Relaxed structures: Fm-3m Al(110) on P63/mmc PtSn(10-11)

5 cells of Al(110) on 2 of PtSn(10-11), with [1-1-1] along [2-1-1-3]; the film is strained by +0.0% and −3.6% in the plane and +2.0% along its normal. The learned potential PET-MAD placed the film on the substrate, for up to three pairs of terminations. DFT then relaxed up to 6 Å on each side of the interface, with the rest of the substrate held and the rest of the film rigid, and the same atoms of each slab alone.

The interface (Al45Pt16Sn16), relaxed in r2SCAN+rVV10:
77
Lattice="2.064 6.5315 0 -8.2561 0 0 0 0 38.4" pbc="T T F"
Sn -6.188 1.332 7.58
Sn -2.06 1.332 7.58
Pt -4.123 3.107 7.896
Pt 0.005 3.107 7.896
Sn -6.188 4.75 8.021
Sn -2.06 4.75 8.021
Pt -4.13 0.631 9.217
Pt -0.002 0.631 9.217
Sn -4.126 3.113 10.536
Sn 0.002 3.113 10.536
Pt -6.191 4.928 10.8
Pt -2.063 4.928 10.8
Sn -6.19 0.193 11.006
Sn -2.062 0.193 11.006
Pt -6.192 2.618 12.267
Pt -2.064 2.618 12.267
Sn -6.201 5.046 13.534
Sn -2.033 5.073 13.523
Pt -6.205 0.331 13.69
Pt -2.027 0.352 13.782
Sn -4.107 2.121 14.042
Sn -0.009 2.149 14.095
Pt -4.081 4.577 15.21
Pt -0.011 4.556 15.272
Sn -6.175 0.652 16.295
Sn -1.985 0.539 16.55
Pt -3.976 2.332 16.842
Sn -6.125 4.121 16.871
Sn -2.025 4.227 17.085
Pt 0.12 2.318 17.193
Pt -4.758 0.079 18.447
Pt 1.658 6.119 18.665
Al -6.874 1.266 19.136
Al -3.597 2.296 19.304
Al 0.362 3.706 19.31
Al -4.367 4.918 19.313
Al -0.598 6.145 19.595
Al -1.115 1.559 20.68
Al -1.983 4.13 20.801
Al -4.906 0.298 20.959
Al -5.712 2.936 20.962
Al -6.486 5.501 21.054
Al -7.152 0.971 22.33
Al -3.416 2.23 22.289
Al 0.251 3.537 22.301
Al -4.204 4.865 22.299
Al -0.554 6.16 22.343
Al -1.166 1.594 23.746
Al -1.972 4.191 23.743
Al -4.869 0.287 23.788
Al -5.692 2.915 23.763
Al 1.738 5.518 23.798
Al -7.14 0.946 25.193
Al -3.424 2.253 25.193
Al 0.291 3.559 25.193
Al -4.25 4.865 25.193
Al -0.535 6.171 25.193
Al -4.87 0.291 26.65
Al -1.155 1.597 26.65
Al -5.696 2.903 26.65
Al -1.981 4.21 26.65
Al 1.735 5.516 26.65
Al -7.137 0.941 28.051
Al -3.422 2.247 28.051
Al 0.293 3.553 28.051
Al -4.248 4.86 28.051
Al -0.532 6.166 28.051
Al -4.866 0.283 29.526
Al -1.15 1.589 29.526
Al -5.691 2.896 29.526
Al -1.976 4.202 29.526
Al 1.739 5.508 29.526
Al -7.134 0.934 30.893
Al -3.418 2.24 30.893
Al 0.297 3.547 30.893
Al -4.244 4.853 30.893
Al -0.529 6.159 30.893

The strained slab of Fm-3m Al(110) alone (Al45), relaxed in r2SCAN+rVV10:
45
Lattice="2.064 6.5315 0 -8.2561 0 0 0 0 25.6" pbc="T T F"
Al -7.136 0.964 7.091
Al -3.421 2.271 7.091
Al 0.295 3.577 7.091
Al -4.247 4.883 7.091
Al -0.531 6.189 7.091
Al -4.866 0.312 8.489
Al -1.151 1.618 8.488
Al -5.691 2.925 8.489
Al -1.976 4.231 8.489
Al 1.739 5.537 8.488
Al -7.137 0.968 9.932
Al -3.422 2.274 9.932
Al 0.294 3.58 9.932
Al -4.247 4.886 9.932
Al -0.532 6.193 9.932
Al -4.867 0.317 11.335
Al -1.152 1.623 11.335
Al -5.693 2.93 11.335
Al -1.977 4.236 11.335
Al 1.738 5.542 11.335
Al -7.138 0.974 12.797
Al -3.423 2.28 12.797
Al 0.292 3.586 12.797
Al -4.248 4.893 12.797
Al -0.533 6.199 12.797
Al -4.869 0.318 14.254
Al -1.153 1.624 14.254
Al -5.694 2.931 14.254
Al -1.979 4.237 14.254
Al 1.736 5.543 14.254
Al -7.136 0.968 15.655
Al -3.42 2.274 15.655
Al 0.295 3.581 15.655
Al -4.246 4.887 15.655
Al -0.531 6.193 15.655
Al -4.864 0.31 17.13
Al -1.149 1.617 17.13
Al -5.69 2.923 17.13
Al -1.975 4.229 17.13
Al 1.741 5.536 17.13
Al -7.132 0.962 18.497
Al -3.417 2.268 18.497
Al 0.298 3.574 18.497
Al -4.242 4.88 18.497
Al -0.527 6.187 18.497

The interface (Al45Pt16Sn16), relaxed in r2SCAN+rVV10:
77
Lattice="2.064 6.5315 0 -8.2561 0 0 0 0 38.4" pbc="T T F"
Pt -4.126 5.433 7.291
Pt 0.002 5.433 7.291
Sn -6.187 1.312 8.145
Sn -2.059 1.312 8.145
Pt -4.123 3.011 8.541
Pt 0.005 3.011 8.541
Sn -6.188 4.789 8.743
Sn -2.059 4.789 8.743
Pt -4.128 0.706 9.994
Pt 0 0.706 9.994
Sn -4.125 3.142 11.231
Sn 0.003 3.142 11.231
Pt -6.19 4.931 11.478
Pt -2.062 4.931 11.478
Sn -6.19 0.189 11.703
Sn -2.062 0.189 11.703
Pt -6.187 2.622 12.956
Pt -2.067 2.636 12.957
Sn -6.207 5.079 14.181
Sn -2.057 5.09 14.208
Pt -2.047 0.369 14.438
Pt -6.216 0.369 14.469
Sn -4.131 2.102 14.732
Sn -0.005 2.166 14.75
Pt -4.17 4.548 15.855
Pt 0.023 4.598 15.92
Sn -1.889 0.494 17.167
Sn -6.286 0.465 17.257
Pt -4.11 2.041 17.546
Sn -2.201 4.086 17.547
Pt -0.031 2.369 17.613
Sn -6.135 3.998 17.609
Al -3.683 0.158 19.319
Al -0.484 3.997 19.685
Al -5.067 5.435 19.736
Al 0.264 1.382 19.799
Al -4.283 2.832 19.834
Al 0.781 6.021 20.999
Al -2.789 4.753 21.081
Al -5.693 0.811 21.198
Al -2.02 2.094 21.201
Al -6.546 3.422 21.233
Al -3.434 0.14 22.59
Al 0.271 1.45 22.631
Al -4.264 2.776 22.638
Al -0.578 4.079 22.597
Al -5.11 5.387 22.591
Al -5.71 0.806 24.035
Al -1.998 2.113 24.022
Al -6.548 3.408 24.03
Al -2.829 4.729 24.014
Al 0.895 6.022 24.005
Al -3.445 0.147 25.46
Al 0.271 1.453 25.46
Al -4.27 2.759 25.46
Al -0.555 4.066 25.46
Al -5.096 5.372 25.46
Al -5.716 0.797 26.917
Al -2.001 2.104 26.917
Al -6.542 3.41 26.917
Al -2.826 4.716 26.917
Al 0.889 6.023 26.917
Al -3.442 0.141 28.319
Al 0.273 1.448 28.319
Al -4.268 2.754 28.319
Al -0.552 4.06 28.319
Al -5.093 5.366 28.319
Al -5.711 0.79 29.794
Al -1.996 2.096 29.794
Al -6.537 3.402 29.794
Al -2.822 4.709 29.794
Al 0.894 6.015 29.794
Al -3.438 0.135 31.161
Al 0.277 1.441 31.161
Al -4.264 2.747 31.161
Al -0.549 4.054 31.161
Al -5.09 5.36 31.161
